Relaxed structures from a DFT study of the coincidence interface of Rh(111) with bcc Ta(110)

They can include metastable forms and reference structures, such as a clean host or a free molecule. Learned potentials proposed many of the starting structures, and made any amorphous part.

A slab (Rh46Ta40), relaxed in r2SCAN with the first 10 atoms held:
86
Lattice="-4.0309 6.9817 0 -6.7181 -6.9817 0 0 0 28.9002" pbc="T T F"
Ta -5.778 -4.887 22.9
Ta -3.359 -3.491 22.9
Ta -6.315 -2.095 22.9
Ta -9.271 -0.698 22.9
Ta -3.897 -0.698 22.9
Ta -6.853 0.698 22.9
Ta -1.478 0.698 22.9
Ta -4.434 2.095 22.9
Ta -2.015 3.491 22.9
Ta -4.971 4.887 22.9
Rh -5.497 -4.705 7.26
Rh -6.843 -2.387 7.268
Rh -4.155 -2.391 7.268
Rh -8.169 -0.058 7.253
Rh -5.486 -0.057 7.272
Rh -2.795 -0.058 7.253
Rh -0.111 -0.057 7.272
Rh -6.838 2.276 7.266
Rh -4.153 2.277 7.26
Rh -1.463 2.276 7.266
Rh -5.5 4.594 7.268
Rh -2.812 4.59 7.268
Rh -6.84 -5.477 9.411
Rh -8.19 -3.161 9.43
Rh -5.508 -3.151 9.427
Rh -9.506 -0.839 9.399
Rh -6.834 -0.838 9.417
Rh -4.132 -0.839 9.399
Rh -1.46 -0.838 9.417
Rh -8.19 1.492 9.39
Rh -5.497 1.505 9.411
Rh -2.815 1.492 9.39
Rh -6.847 3.821 9.43
Rh -4.164 3.831 9.427
Rh -6.85 0.726 11.515
Rh -1.475 0.726 11.515
Rh -4.212 -3.976 11.559
Rh -6.869 -3.914 11.646
Rh -8.146 -1.629 11.635
Rh -5.458 -1.567 11.553
Rh -2.772 -1.629 11.635
Rh -9.526 0.73 11.553
Rh -4.152 0.73 11.553
Rh -2.868 3.006 11.559
Rh -5.526 3.068 11.646
Rh -4.115 5.415 11.553
Rh -5.645 -4.913 13.837
Rh -9.414 -0.647 13.815
Rh -4.04 -0.647 13.815
Rh -4.301 2.069 13.837
Rh -8.729 -3.334 13.874
Rh -3.355 -3.334 13.874
Rh -6.33 -2.23 13.865
Rh -4.986 4.752 13.865
Rh -6.846 0.702 14.004
Rh -1.472 0.702 14.004
Ta -7.255 -4.212 15.838
Ta -7.792 -1.359 15.827
Ta -2.418 -1.359 15.827
Ta -5.912 2.77 15.838
Ta -4.838 -2.786 15.921
Ta -3.494 4.195 15.921
Ta -10.721 -0.018 15.959
Ta -5.346 -0.018 15.959
Ta -8.352 1.425 15.957
Ta -2.978 1.425 15.957
Ta -6.321 -2.089 18.25
Ta -4.978 4.893 18.25
Ta -5.782 -4.876 18.267
Ta -8.728 -3.491 18.254
Ta -9.265 -0.704 18.264
Ta -3.89 -0.704 18.264
Ta -6.852 0.702 18.268
Ta -1.477 0.702 18.268
Ta -4.438 2.105 18.267
Ta -7.384 3.491 18.254
Ta -7.253 -4.184 20.622
Ta -4.837 -2.791 20.616
Ta -7.795 -1.398 20.621
Ta -2.42 -1.398 20.621
Ta -5.375 0.002 20.623
Ta -0.001 0.002 20.623
Ta -8.33 1.397 20.624
Ta -2.955 1.397 20.624
Ta -5.91 2.797 20.622
Ta -3.493 4.19 20.616

A slab (Rh47Ta40), relaxed in r2SCAN with the first 10 atoms held:
87
Lattice="-4.0309 6.9817 0 -6.7181 -6.9817 0 0 0 28.9002" pbc="T T F"
Ta -5.778 -4.887 22.9
Ta -3.359 -3.491 22.9
Ta -6.315 -2.095 22.9
Ta -9.271 -0.698 22.9
Ta -3.897 -0.698 22.9
Ta -6.853 0.698 22.9
Ta -1.478 0.698 22.9
Ta -4.434 2.095 22.9
Ta -2.015 3.491 22.9
Ta -4.971 4.887 22.9
Rh -7.375 -4.022 7.122
Rh -4.693 -4.023 7.103
Rh -8.707 -1.688 7.098
Rh -6.038 -1.695 7.095
Rh -3.346 -1.684 7.098
Rh -10.056 0.636 7.111
Rh -7.379 0.631 7.1
Rh -4.692 0.632 7.109
Rh -2.006 0.628 7.106
Rh -6.027 2.955 7.102
Rh -3.341 2.956 7.102
Rh -4.686 5.29 7.09
Rh -4.698 -2.456 9.221
Rh -0.665 -0.149 9.233
Rh -7.376 2.187 9.236
Rh -6.033 4.517 9.231
Rh -3.346 4.517 9.225
Rh -6.033 -4.794 9.274
Rh -7.378 -2.474 9.274
Rh -8.726 -0.149 9.259
Rh -6.043 -0.146 9.26
Rh -3.348 -0.142 9.263
Rh -4.679 2.192 9.253
Rh -1.991 2.188 9.265
Rh -3.375 -3.225 11.377
Rh -10.077 -0.91 11.422
Rh -7.395 -0.918 11.44
Rh -4.71 -0.891 11.439
Rh -2.021 -0.928 11.434
Rh -8.686 1.392 11.408
Rh -6.023 1.415 11.424
Rh -3.324 1.399 11.402
Rh -4.682 3.751 11.404
Rh -7.368 -5.569 11.471
Rh -8.708 -3.262 11.482
Rh -6.039 -3.257 11.478
Rh -6.065 3.039 13.509
Rh -9.997 0.664 13.644
Ta -7.387 -4.045 13.677
Rh -4.656 -4.042 13.663
Rh -8.771 -1.745 13.679
Rh -3.463 -1.72 13.676
Rh -4.644 0.717 13.673
Rh -3.362 2.942 13.708
Rh -6.081 -1.768 13.795
Rh -7.286 0.58 13.752
Rh -1.932 0.61 13.772
Rh -4.685 5.306 13.751
Ta -4.934 -2.864 15.946
Ta -2.397 -1.437 15.913
Ta -5.352 -0.066 15.927
Ta -0.15 0.201 15.947
Ta -8.348 1.346 15.905
Ta -2.924 1.476 15.947
Ta -5.851 2.699 15.913
Ta -3.524 4.309 15.905
Ta -7.716 -1.49 15.977
Ta -8.652 -3.508 18.137
Ta -5.865 -4.857 18.163
Ta -9.285 -0.686 18.24
Ta -7.394 3.48 18.24
Ta -6.272 -2.03 18.334
Ta -3.88 -0.712 18.267
Ta -1.529 0.648 18.333
Ta -6.869 0.715 18.285
Ta -4.409 2.096 18.267
Ta -4.962 4.869 18.284
Ta -7.257 -4.183 20.604
Ta -4.832 -2.81 20.633
Ta -7.804 -1.389 20.626
Ta -2.417 -1.41 20.628
Ta -10.741 0 20.627
Ta -5.373 0.005 20.635
Ta -8.344 1.394 20.612
Ta -2.957 1.411 20.632
Ta -5.912 2.788 20.621
Ta -3.48 4.193 20.605

A slab (Rh48Ta40), relaxed in r2SCAN with the first 10 atoms held:
88
Lattice="-4.0309 6.9817 0 -6.7181 -6.9817 0 0 0 28.9002" pbc="T T F"
Ta -5.778 -4.887 22.9
Ta -3.359 -3.491 22.9
Ta -6.315 -2.095 22.9
Ta -9.271 -0.698 22.9
Ta -3.897 -0.698 22.9
Ta -6.853 0.698 22.9
Ta -1.478 0.698 22.9
Ta -4.434 2.095 22.9
Ta -2.015 3.491 22.9
Ta -4.971 4.887 22.9
Rh -5.381 -5.394 7.065
Rh -6.728 -3.071 7.068
Rh -4.04 -3.075 7.07
Rh -8.067 -0.744 7.067
Rh -5.382 -0.745 7.066
Rh -2.692 -0.744 7.067
Rh -6.722 1.583 7.063
Rh -4.037 1.588 7.065
Rh -1.348 1.583 7.063
Rh -5.384 3.91 7.068
Rh -2.696 3.907 7.07
Rh -4.038 6.236 7.066
Rh -6.734 -6.169 9.214
Rh -5.387 -3.853 9.217
Rh -8.078 -3.846 9.217
Rh -9.406 -1.515 9.21
Rh -6.719 -1.519 9.214
Rh -4.031 -1.515 9.21
Rh -8.074 0.811 9.21
Rh -5.39 0.813 9.214
Rh -2.699 0.811 9.21
Rh -6.734 3.136 9.217
Rh -4.043 3.128 9.217
Rh -5.376 5.463 9.214
Rh -6.743 -4.599 11.384
Rh -8.055 -2.278 11.386
Rh -5.347 -2.319 11.364
Rh -2.68 -2.278 11.386
Rh -9.439 0.05 11.376
Rh -6.721 0.023 11.376
Rh -4.064 0.05 11.376
Rh -1.346 0.023 11.376
Rh -8.079 2.351 11.408
Rh -5.399 2.382 11.384
Rh -2.704 2.351 11.408
Rh -4.003 4.662 11.364
Rh -6.691 -3.023 13.642
Rh -5.394 -0.805 13.593
Rh -8.107 -0.656 13.581
Rh -2.733 -0.656 13.581
Rh -5.347 3.959 13.642
Rh -4.05 6.176 13.593
Rh -5.459 -5.379 13.694
Rh -3.93 -3.107 13.661
Rh -6.732 1.538 13.667
Rh -1.357 1.538 13.667
Rh -4.115 1.602 13.694
Rh -2.586 3.875 13.661
Ta -6.716 -6.923 15.903
Ta -7.259 -4.2 15.88
Ta -4.909 -2.753 15.903
Ta -7.772 -1.452 15.889
Ta -2.398 -1.452 15.889
Ta -5.372 0.058 15.903
Ta -8.291 1.378 15.903
Ta -2.917 1.378 15.903
Ta -5.916 2.781 15.88
Ta -3.565 4.229 15.903
Ta -9.267 -0.701 18.25
Ta -3.892 -0.701 18.25
Ta -5.768 -4.891 18.27
Ta -3.373 -3.487 18.27
Ta -6.323 -2.093 18.268
Ta -6.854 0.703 18.266
Ta -1.479 0.703 18.266
Ta -4.424 2.091 18.27
Ta -2.03 3.495 18.27
Ta -4.98 4.889 18.268
Ta -7.257 -4.188 20.624
Ta -4.841 -2.793 20.617
Ta -7.796 -1.396 20.616
Ta -2.421 -1.396 20.616
Ta -10.747 0 20.616
Ta -5.373 0 20.616
Ta -8.328 1.398 20.617
Ta -2.954 1.398 20.617
Ta -5.913 2.794 20.624
Ta -3.497 4.188 20.617

A slab (Rh48Ta40), relaxed in r2SCAN with the first 10 atoms held:
88
Lattice="-4.0309 6.9817 0 -6.7181 -6.9817 0 0 0 28.9002" pbc="T T F"
Ta -5.778 -4.887 22.9
Ta -3.359 -3.491 22.9
Ta -6.315 -2.095 22.9
Ta -9.271 -0.698 22.9
Ta -3.897 -0.698 22.9
Ta -6.853 0.698 22.9
Ta -1.478 0.698 22.9
Ta -4.434 2.095 22.9
Ta -2.015 3.491 22.9
Ta -4.971 4.887 22.9
Rh -5.886 -4.194 7.061
Rh -7.23 -1.86 7.064
Rh -4.54 -1.864 7.067
Rh -1.856 -1.86 7.064
Rh -8.568 0.46 7.071
Rh -5.88 0.456 7.073
Rh -3.193 0.46 7.071
Rh -0.506 0.456 7.073
Rh -7.226 2.79 7.062
Rh -4.542 2.788 7.061
Rh -1.851 2.79 7.062
Rh -3.197 5.117 7.067
Rh -7.231 -4.972 9.209
Rh -8.574 -2.645 9.213
Rh -5.895 -2.637 9.21
Rh -3.199 -2.645 9.213
Rh -9.911 -0.318 9.23
Rh -7.225 -0.314 9.226
Rh -4.536 -0.318 9.23
Rh -1.85 -0.314 9.226
Rh -8.581 2.02 9.202
Rh -5.887 2.01 9.209
Rh -3.206 2.02 9.202
Rh -4.551 4.345 9.21
Rh -5.883 -5.757 11.374
Rh -7.245 -3.43 11.381
Rh -4.565 -3.381 11.361
Rh -8.54 -1.111 11.388
Rh -5.872 -1.08 11.414
Rh -3.165 -1.111 11.388
Rh -4.54 1.225 11.374
Rh -7.249 1.251 11.36
Rh -1.874 1.251 11.36
Rh -5.901 3.552 11.381
Rh -3.222 3.601 11.361
Rh -4.528 5.901 11.414
Rh -7.239 -5.045 13.597
Rh -5.895 1.937 13.597
Rh -8.609 2.079 13.553
Rh -3.235 2.079 13.553
Rh -8.567 -2.68 13.67
Rh -3.193 -2.68 13.67
Rh -5.959 -2.614 13.674
Rh -9.818 -0.337 13.695
Rh -7.184 -0.271 13.653
Rh -4.444 -0.337 13.695
Rh -1.81 -0.271 13.653
Rh -4.615 4.368 13.674
Ta -7.253 -4.131 15.89
Ta -4.796 -2.82 15.888
Ta -7.808 -1.403 15.883
Ta -2.434 -1.403 15.883
Ta -5.44 0.033 15.915
Ta -0.066 0.033 15.915
Ta -8.307 1.338 15.879
Ta -2.932 1.338 15.879
Ta -5.909 2.851 15.89
Ta -3.452 4.162 15.888
Ta -5.774 -4.891 18.248
Ta -4.43 2.09 18.248
Ta -8.732 -3.488 18.261
Ta -3.357 -3.488 18.261
Ta -6.302 -2.101 18.267
Ta -9.284 -0.696 18.276
Ta -3.91 -0.696 18.276
Ta -6.862 0.698 18.265
Ta -1.487 0.698 18.265
Ta -4.958 4.88 18.267
Ta -7.253 -4.19 20.614
Ta -4.835 -2.793 20.616
Ta -7.795 -1.397 20.624
Ta -2.42 -1.397 20.624
Ta -5.378 -0.001 20.618
Ta -0.004 -0.001 20.618
Ta -8.332 1.396 20.616
Ta -2.958 1.396 20.616
Ta -5.909 2.792 20.614
Ta -3.491 4.188 20.616

A slab (Rh48Ta40), relaxed in r2SCAN with the first 10 atoms held:
88
Lattice="-4.0309 6.9817 0 -6.7181 -6.9817 0 0 0 28.9002" pbc="T T F"
Ta -5.778 -4.887 22.9
Ta -3.359 -3.491 22.9
Ta -6.315 -2.095 22.9
Ta -9.271 -0.698 22.9
Ta -3.897 -0.698 22.9
Ta -6.853 0.698 22.9
Ta -1.478 0.698 22.9
Ta -4.434 2.095 22.9
Ta -2.015 3.491 22.9
Ta -4.971 4.887 22.9
Rh -6.229 -4.408 7.068
Rh -7.574 -2.079 7.065
Rh -4.885 -2.078 7.066
Rh -2.199 -2.079 7.065
Rh -8.913 0.251 7.061
Rh -6.228 0.253 7.063
Rh -3.539 0.251 7.061
Rh -0.853 0.253 7.063
Rh -7.576 2.579 7.065
Rh -4.885 2.574 7.068
Rh -2.201 2.579 7.065
Rh -3.541 4.904 7.066
Rh -7.579 -5.187 9.214
Rh -8.912 -2.854 9.212
Rh -3.538 -2.854 9.212
Rh -6.224 -2.849 9.21
Rh -10.259 -0.52 9.211
Rh -7.574 -0.519 9.21
Rh -4.885 -0.52 9.211
Rh -2.199 -0.519 9.21
Rh -8.927 1.802 9.216
Rh -6.235 1.794 9.214
Rh -3.552 1.802 9.216
Rh -4.881 4.133 9.21
Rh -6.244 -5.959 11.409
Rh -7.552 -3.651 11.363
Rh -4.88 -3.609 11.387
Rh -8.893 -1.315 11.368
Rh -6.237 -1.286 11.377
Rh -3.519 -1.315 11.368
Rh -7.598 1.049 11.383
Rh -4.9 1.023 11.409
Rh -2.223 1.049 11.383
Rh -6.208 3.331 11.363
Rh -3.536 3.373 11.387
Rh -4.894 5.696 11.377
Rh -7.534 -2.142 13.573
Rh -2.159 -2.142 13.573
Rh -4.88 -1.985 13.592
Rh -3.536 4.997 13.592
Rh -6.145 -4.433 13.68
Rh -8.953 0.213 13.651
Rh -3.578 0.213 13.651
Rh -6.328 0.276 13.681
Rh -0.954 0.276 13.681
Rh -4.802 2.549 13.68
Rh -7.57 2.627 13.655
Rh -2.195 2.627 13.655
Ta -7.3 -4.169 15.893
Ta -4.837 -2.862 15.897
Ta -7.813 -1.345 15.888
Ta -2.438 -1.345 15.888
Ta -10.681 -0.041 15.912
Ta -5.306 -0.041 15.912
Ta -8.318 1.396 15.881
Ta -2.943 1.396 15.881
Ta -5.956 2.813 15.893
Ta -3.493 4.12 15.897
Ta -6.317 -2.095 18.248
Ta -4.973 4.887 18.248
Ta -5.787 -4.885 18.269
Ta -9.261 -0.702 18.266
Ta -3.886 -0.702 18.266
Ta -6.837 0.692 18.272
Ta -1.463 0.692 18.272
Ta -4.444 2.096 18.269
Ta -7.39 3.484 18.264
Ta -2.015 3.484 18.264
Ta -7.257 -4.19 20.617
Ta -4.839 -2.794 20.615
Ta -7.79 -1.398 20.616
Ta -2.415 -1.398 20.616
Ta -10.744 0 20.617
Ta -5.37 0 20.617
Ta -8.328 1.395 20.624
Ta -2.954 1.395 20.624
Ta -5.913 2.791 20.617
Ta -3.495 4.188 20.615

A periodic cell (Rh84Ta40), relaxed in r2SCAN with the first 22 atoms held:
124
Lattice="-4.0309 6.9817 0 -6.7181 -6.9817 0 -1.6862 0.5122 24.852" pbc="T T T"
Rh -5.793 -5.222 1.15
Rh -4.273 -2.954 1.119
Rh -4.45 1.76 1.15
Rh -2.929 4.027 1.119
Rh -7.015 -2.88 1.165
Rh -5.728 -0.683 1.213
Rh -7.054 1.686 1.153
Rh -1.68 1.686 1.153
Rh -5.672 4.102 1.165
Rh -4.384 6.299 1.213
Rh -8.448 -0.528 1.25
Rh -3.073 -0.528 1.25
Ta -6.962 -2.056 23.746
Ta -5.618 4.926 23.746
Ta -9.33 -3.496 23.781
Ta -9.821 -0.754 23.78
Ta -4.447 -0.754 23.78
Ta -7.423 0.761 23.771
Ta -2.049 0.761 23.771
Ta -10.343 2.073 23.781
Ta -4.969 2.073 23.781
Ta -7.986 3.486 23.781
Rh -7.067 -6.048 3.421
Rh -8.379 -3.72 3.422
Rh -5.702 -3.694 3.395
Rh -9.744 -1.389 3.424
Rh -7.088 -1.357 3.437
Rh -4.369 -1.389 3.424
Rh -1.714 -1.357 3.437
Rh -5.723 0.934 3.421
Rh -8.425 0.984 3.441
Rh -3.05 0.984 3.441
Rh -7.035 3.262 3.422
Rh -4.358 3.288 3.395
Rh -7.058 -4.479 5.606
Rh -8.41 -2.155 5.612
Rh -5.725 -2.152 5.61
Rh -3.036 -2.155 5.612
Rh -9.756 0.174 5.612
Rh -7.071 0.179 5.611
Rh -4.382 0.174 5.612
Rh -1.696 0.179 5.611
Rh -8.406 2.513 5.608
Rh -5.714 2.503 5.606
Rh -3.031 2.513 5.608
Rh -4.381 4.83 5.61
Rh -7.067 -2.93 7.803
Rh -4.378 -2.93 7.804
Rh -8.408 -0.6 7.802
Rh -5.722 -0.6 7.8
Rh -3.034 -0.6 7.802
Rh -9.752 1.729 7.798
Rh -7.063 1.729 7.799
Rh -4.377 1.729 7.798
Rh -1.689 1.729 7.799
Rh -5.723 4.052 7.803
Rh -3.034 4.052 7.804
Rh -4.378 6.381 7.8
Rh -7.064 -6.027 9.99
Rh -8.415 -3.703 9.995
Rh -5.724 -3.714 9.994
Rh -9.748 -1.374 9.99
Rh -7.059 -1.38 9.99
Rh -4.373 -1.374 9.99
Rh -8.406 0.952 9.992
Rh -5.72 0.955 9.99
Rh -3.031 0.952 9.992
Rh -7.072 3.278 9.995
Rh -4.38 3.268 9.994
Rh -5.715 5.602 9.99
Rh -7.093 -4.462 12.179
Rh -5.704 -2.183 12.16
Rh -8.406 -2.133 12.18
Rh -9.761 0.19 12.177
Rh -7.042 0.158 12.164
Rh -4.386 0.19 12.177
Rh -1.667 0.158 12.164
Rh -8.428 2.494 12.207
Rh -5.75 2.52 12.179
Rh -3.053 2.494 12.207
Rh -7.062 4.849 12.18
Rh -4.361 4.799 12.16
Rh -11.058 -0.668 14.35
Rh -5.684 -0.668 14.35
Rh -8.456 -5.298 14.438
Rh -7.072 -2.883 14.447
Rh -8.402 -0.514 14.388
Rh -3.028 -0.514 14.388
Rh -7.112 1.683 14.438
Rh -5.728 4.099 14.447
Rh -9.677 -2.956 14.452
Rh -4.302 -2.956 14.452
Rh -9.855 1.758 14.486
Rh -4.481 1.758 14.486
Ta -7.816 -4.168 16.673
Ta -5.46 -2.754 16.674
Ta -8.378 -1.443 16.683
Ta -3.003 -1.443 16.683
Ta -11.354 0.072 16.674
Ta -5.979 0.072 16.674
Ta -8.841 1.375 16.708
Ta -3.466 1.375 16.708
Ta -6.473 2.814 16.673
Ta -4.117 4.228 16.674
Ta -9.325 -3.474 19.047
Ta -6.9 -2.091 19.046
Ta -9.856 -0.686 19.041
Ta -4.482 -0.686 19.041
Ta -7.981 3.507 19.047
Ta -5.557 4.89 19.046
Ta -7.417 0.708 19.055
Ta -2.043 0.708 19.055
Ta -10.369 2.103 19.069
Ta -4.994 2.103 19.069
Ta -7.821 -4.188 21.407
Ta -5.433 -2.785 21.385
Ta -8.384 -1.389 21.4
Ta -11.32 0.005 21.413
Ta -5.945 0.005 21.413
Ta -8.901 1.411 21.408
Ta -3.527 1.411 21.408
Ta -6.477 2.794 21.407
Ta -4.089 4.197 21.385
Ta -7.04 5.593 21.4

A periodic cell (Rh83Ta40), relaxed in r2SCAN with the first 22 atoms held:
123
Lattice="-4.0309 6.9817 0 -6.7181 -6.9817 0 -1.6862 0.5122 24.852" pbc="T T T"
Rh -5.793 -5.222 1.15
Rh -4.273 -2.954 1.119
Rh -4.45 1.76 1.15
Rh -2.929 4.027 1.119
Rh -7.015 -2.88 1.165
Rh -5.728 -0.683 1.213
Rh -7.054 1.686 1.153
Rh -1.68 1.686 1.153
Rh -5.672 4.102 1.165
Rh -4.384 6.299 1.213
Rh -8.448 -0.528 1.25
Rh -3.073 -0.528 1.25
Ta -6.962 -2.056 23.746
Ta -5.618 4.926 23.746
Ta -9.33 -3.496 23.781
Ta -9.821 -0.754 23.78
Ta -4.447 -0.754 23.78
Ta -7.423 0.761 23.771
Ta -2.049 0.761 23.771
Ta -10.343 2.073 23.781
Ta -4.969 2.073 23.781
Ta -7.986 3.486 23.781
Rh -7.071 -6.082 3.425
Rh -8.383 -3.755 3.428
Rh -5.705 -3.727 3.397
Rh -9.748 -1.426 3.426
Rh -7.091 -1.391 3.443
Rh -4.372 -1.423 3.425
Rh -1.718 -1.392 3.442
Rh -8.428 0.947 3.449
Rh -5.728 0.901 3.423
Rh -7.041 3.227 3.424
Rh -4.363 3.254 3.399
Rh -3.054 0.948 3.454
Rh -7.063 -4.537 5.613
Rh -8.416 -2.214 5.62
Rh -5.731 -2.211 5.614
Rh -3.041 -2.213 5.616
Rh -9.76 0.113 5.619
Rh -7.077 0.12 5.621
Rh -4.39 0.113 5.616
Rh -1.7 0.12 5.621
Rh -5.722 2.445 5.614
Rh -8.411 2.455 5.612
Rh -3.038 2.452 5.625
Rh -4.386 4.771 5.614
Rh -7.07 -3.01 7.815
Rh -4.386 -3.011 7.808
Rh -8.414 -0.683 7.826
Rh -5.731 -0.682 7.806
Rh -3.041 -0.685 7.813
Rh -9.754 1.647 7.806
Rh -7.076 1.648 7.809
Rh -4.389 1.649 7.805
Rh -1.694 1.645 7.802
Rh -5.732 3.971 7.814
Rh -3.043 3.974 7.811
Rh -4.382 6.297 7.807
Rh -7.079 -6.13 9.982
Rh -8.425 -3.822 9.984
Rh -5.732 -3.821 10.008
Rh -9.753 -1.476 10.014
Rh -7.071 -1.485 10.02
Rh -4.387 -1.476 9.998
Rh -8.413 0.838 10.026
Rh -3.043 0.847 9.991
Rh -5.727 0.86 9.983
Rh -7.084 3.175 10.013
Rh -4.386 3.171 10.007
Rh -5.721 5.506 10.007
Rh -7.091 -4.606 12.183
Rh -8.416 -2.284 12.228
Rh -5.701 -2.309 12.173
Rh -7.081 0.021 12.247
Rh -4.422 0.065 12.164
Rh -1.692 0.053 12.184
Rh -8.441 2.364 12.222
Rh -5.768 2.4 12.2
Rh -3.074 2.352 12.209
Rh -7.071 4.718 12.219
Rh -4.371 4.68 12.163
Rh -9.755 0.028 12.259
Rh -3.073 -0.629 14.347
Rh -7.028 -3.07 14.406
Ta -8.446 -0.815 14.426
Rh -5.703 -0.822 14.412
Rh -4.544 1.555 14.448
Rh -5.71 3.964 14.442
Rh -4.401 6.159 14.441
Rh -8.41 -5.405 14.504
Rh -9.691 -3.144 14.509
Rh -9.832 1.509 14.482
Rh -8.322 3.834 14.501
Rh -7.152 1.455 14.555
Ta -7.944 -3.74 16.695
Ta -5.395 -2.636 16.677
Ta -2.914 -1.319 16.686
Ta -6.014 0.139 16.718
Ta -11.337 0.351 16.665
Ta -3.444 1.537 16.662
Ta -6.366 2.928 16.679
Ta -3.986 4.509 16.701
Ta -8.775 1.534 16.763
Ta -9.741 -0.572 18.908
Ta -6.339 -4.735 19.019
Ta -6.946 -1.935 18.952
Ta -4.444 -0.587 19.02
Ta -2.018 0.814 19.048
Ta -4.955 2.203 19.044
Ta -7.948 3.633 19.049
Ta -5.498 5.019 19.034
Ta -9.328 -3.398 19.102
Ta -7.353 0.891 19.098
Ta -7.797 -4.125 21.41
Ta -5.425 -2.73 21.382
Ta -8.366 -1.322 21.384
Ta -5.925 0.043 21.421
Ta -11.29 0.069 21.392
Ta -8.898 1.472 21.407
Ta -3.513 1.456 21.407
Ta -6.456 2.858 21.416
Ta -4.072 4.276 21.4
Ta -7.018 5.646 21.394

A periodic cell (Rh83Ta40), relaxed in r2SCAN with the first 22 atoms held:
123
Lattice="-4.0309 6.9817 0 -6.7181 -6.9817 0 -1.6862 0.5122 24.852" pbc="T T T"
Rh -5.793 -5.222 1.15
Rh -4.273 -2.954 1.119
Rh -4.45 1.76 1.15
Rh -2.929 4.027 1.119
Rh -7.015 -2.88 1.165
Rh -5.728 -0.683 1.213
Rh -7.054 1.686 1.153
Rh -1.68 1.686 1.153
Rh -5.672 4.102 1.165
Rh -4.384 6.299 1.213
Rh -8.448 -0.528 1.25
Rh -3.073 -0.528 1.25
Ta -6.962 -2.056 23.746
Ta -5.618 4.926 23.746
Ta -9.33 -3.496 23.781
Ta -9.821 -0.754 23.78
Ta -4.447 -0.754 23.78
Ta -7.423 0.761 23.771
Ta -2.049 0.761 23.771
Ta -10.343 2.073 23.781
Ta -4.969 2.073 23.781
Ta -7.986 3.486 23.781
Rh -7.069 -6.047 3.423
Rh -8.381 -3.719 3.424
Rh -5.703 -3.692 3.399
Rh -9.747 -1.388 3.427
Rh -7.091 -1.355 3.443
Rh -4.37 -1.385 3.435
Rh -1.716 -1.356 3.442
Rh -5.725 0.934 3.432
Rh -8.426 0.984 3.446
Rh -3.054 0.984 3.448
Rh -7.038 3.263 3.427
Rh -4.361 3.288 3.399
Rh -7.062 -4.477 5.611
Rh -8.414 -2.155 5.616
Rh -5.727 -2.151 5.615
Rh -3.038 -2.154 5.618
Rh -9.761 0.174 5.616
Rh -7.08 0.176 5.628
Rh -4.379 0.18 5.642
Rh -1.697 0.181 5.617
Rh -8.408 2.516 5.613
Rh -5.718 2.504 5.611
Rh -3.034 2.518 5.612
Rh -4.384 4.831 5.62
Rh -7.073 -2.931 7.811
Rh -4.38 -2.929 7.813
Rh -8.415 -0.601 7.812
Rh -5.727 -0.602 7.81
Rh -3.034 -0.601 7.816
Rh -9.756 1.729 7.806
Rh -7.065 1.732 7.808
Rh -4.383 1.739 7.811
Rh -1.694 1.731 7.808
Rh -5.723 4.056 7.812
Rh -3.042 4.054 7.815
Rh -4.383 6.379 7.81
Rh -7.073 -6.035 9.999
Rh -8.436 -3.695 10.012
Rh -5.73 -3.713 9.999
Rh -9.776 -1.382 10.025
Rh -7.071 -1.381 9.996
Rh -4.378 -1.366 9.996
Rh -8.41 0.948 9.996
Rh -5.719 0.959 9.997
Rh -3.04 0.956 9.999
Rh -7.063 3.285 10.005
Rh -4.387 3.311 10.046
Rh -5.705 5.591 10.026
Rh -1.672 0.143 12.148
Rh -7.105 -4.46 12.186
Rh -5.709 -2.187 12.162
Rh -8.429 -2.13 12.187
Rh -9.776 0.167 12.162
Rh -7.045 0.164 12.165
Rh -4.39 0.188 12.177
Rh -8.435 2.479 12.211
Rh -5.741 2.55 12.178
Rh -3.069 2.512 12.208
Rh -7.062 4.828 12.179
Rh -11.061 -0.792 14.251
Rh -8.436 -5.327 14.421
Rh -7.053 -2.909 14.44
Rh -5.68 -0.69 14.365
Rh -3.007 -0.55 14.361
Rh -8.422 -0.548 14.374
Rh -7.111 1.649 14.439
Rh -5.697 4.057 14.399
Rh -9.652 -2.995 14.461
Rh -4.288 -2.993 14.469
Rh -9.858 1.718 14.462
Rh -4.473 1.734 14.456
Ta -11.322 0.075 16.578
Ta -6.463 2.85 16.649
Ta -7.8 -4.163 16.655
Ta -5.447 -2.732 16.676
Ta -8.354 -1.427 16.679
Ta -2.987 -1.418 16.673
Ta -5.96 0.099 16.675
Ta -8.821 1.396 16.69
Ta -3.447 1.385 16.687
Ta -4.097 4.238 16.656
Ta -9.309 -3.466 19.036
Ta -6.888 -2.081 19.046
Ta -9.848 -0.672 19.014
Ta -4.467 -0.67 19.037
Ta -7.41 0.72 19.049
Ta -2.024 0.718 19.032
Ta -7.967 3.521 19.043
Ta -5.542 4.905 19.029
Ta -10.356 2.112 19.051
Ta -4.982 2.118 19.054
Ta -7.814 -4.185 21.4
Ta -5.426 -2.777 21.385
Ta -8.379 -1.385 21.394
Ta -11.314 0.01 21.402
Ta -5.939 0.012 21.412
Ta -8.897 1.415 21.402
Ta -3.519 1.418 21.4
Ta -6.472 2.799 21.404
Ta -4.084 4.203 21.378
Ta -7.033 5.6 21.393
